RhPt3Sb8 (R-3)

The starting structure is a guess, made by putting other elements into another crystal's structure, and relaxing or resizing it with learned potentials.

Method
The geometry is from r2SCAN (VASP, 450 eV cutoff) under symmetry constraints. Values from PBEsol (VASP), the machine-learned potential PET-OMat-S and SOGGA (VASP) follow a separate relaxation.

Computing times, on virtual CPUs of a shared Intel Xeon server
Method | k-points | One run
r2SCAN (VASP) | 5×5×5 | 3.9 min on 2 CPUs
PBEsol (VASP) | 5×5×5 | 2.8 min on 1 CPU
SOGGA (VASP) | 5×5×5 | 2.5 min on 1 CPU
OFR2 (VASP) | 5×5×5 | 1.9 min on 2 CPUs
PET-OMat-S | n/a | under 1 s on 1 CPU
One run is the wall time to compute the 12-atom cell from scratch, at fixed geometry with those k-points, plus any analysis of its bands, orbitals and charges, which differs between methods.

SOGGA is a GGA for solids, which keeps the gradient expansion to second order. The density of states is a broadened average over interpolated bands, and can be 20% or more from the value at the Fermi level itself.

Structure
The crystal is trigonal (R-3). Its primitive cell in fractional coordinates:
a, b, c = 6.485, 6.485, 6.485 Å; α, β, γ = 90.13°, 90.13°, 90.13°
Rh 0 0 0
Sb 0.3748 0.3748 0.3748
Sb 0.6252 0.6252 0.6252
Sb 0.8781 0.1236 0.6306
Sb 0.1219 0.8764 0.3694
Sb 0.6306 0.8781 0.1236
Sb 0.3694 0.1219 0.8764
Sb 0.1236 0.6306 0.8781
Sb 0.8764 0.3694 0.1219
Pt 0.5 0.5 0
Pt 0 0.5 0.5
Pt 0.5 0 0.5

Properties
Property | r2SCAN | PBEsol | PET-OMat-S | SOGGA
Formation energy (eV/atom) | −0.509 | −0.479 | −0.434 | −0.488
Volume per atom (Å³) | 22.72 | 22.25 | 23.10 | 21.94
Bulk modulus (GPa) | n/a | 122 | 106 | n/a
Density of states within 0.4 eV of E_F (states/eV per atom) | 0.37 | 0.39 | n/a | 0.38
Shear modulus (GPa) | n/a | 50 | 50 | n/a
Debye temperature from elasticity (K) | n/a | 262 | 262 | n/a

It has no band gap in r2SCAN. With 7×7×7 k-points in place of 5×5×5, r2SCAN gives a density of states within 0.4 eV of E_F of 0.33 states/eV per atom.

Stability
At 0 K, PBEsol finds no imaginary vibration at the zone centre.